Relaxed crystal structures

Ta2NiAs (P21/m), relaxed in r2SCAN+rVV10:
{"group": "P2_1/m", "cell": {"a": 5.097, "b": 3.569, "c": 7.03, "beta": 109.91}, "sites": [["Ta", "2e", 0.1857, 0.25, 0.4278], ["Ta", "2e", 0.1914, 0.25, 0.9185], ["Ni", "2e", 0.6491, 0.25, 0.2859], ["As", "2e", 0.6454, 0.25, 0.7837]]}

Hf2NiAs (P21/m), relaxed in r2SCAN+rVV10:
{"group": "P2_1/m", "cell": {"a": 5.239, "b": 3.64, "c": 7.507, "beta": 109.35}, "sites": [["Hf", "2e", 0.205, 0.25, 0.4201], ["Hf", "2e", 0.7301, 0.25, 0.9337], ["Ni", "2e", 0.1363, 0.25, 0.7959], ["As", "2e", 0.6341, 0.25, 0.2913]]}

Zr2NiAs (P21/m), relaxed in r2SCAN+rVV10:
{"group": "P2_1/m", "cell": {"a": 5.318, "b": 3.7, "c": 7.569, "beta": 110.07}, "sites": [["Zr", "2e", 0.2074, 0.25, 0.4203], ["Zr", "2e", 0.7275, 0.25, 0.9341], ["Ni", "2e", 0.1401, 0.25, 0.7969], ["As", "2e", 0.6379, 0.25, 0.2905]]}

Sc2NiAs (Amm2), relaxed in r2SCAN+rVV10:
{"group": "Amm2", "cell": {"a": 3.825, "b": 3.691, "c": 9.911}, "sites": [["Sc", "2a", 0, 0, 0], ["Sc", "2b", 0.5, 0, 0.286], ["Ni", "2a", 0, 0, 0.7297], ["As", "2b", 0.5, 0, 0.5705]]}

Sc2NiAs (P21/m), relaxed in r2SCAN+rVV10:
{"group": "P2_1/m", "cell": {"a": 5.309, "b": 3.788, "c": 7.436, "beta": 109.85}, "sites": [["Sc", "2e", 0.186, 0.25, 0.4121], ["Sc", "2e", 0.734, 0.25, 0.9447], ["Ni", "2e", 0.1383, 0.25, 0.7851], ["As", "2e", 0.6243, 0.25, 0.2913]]}

Sc2NiAs (P21/m), relaxed in PBEsol:
{"group": "P2_1/m", "cell": {"a": 5.308, "b": 3.794, "c": 7.335, "beta": 111.45}, "sites": [["Sc", "2e", 0.1916, 0.25, 0.4113], ["Sc", "2e", 0.7325, 0.25, 0.9424], ["Ni", "2e", 0.1388, 0.25, 0.7873], ["As", "2e", 0.6274, 0.25, 0.2915]]}
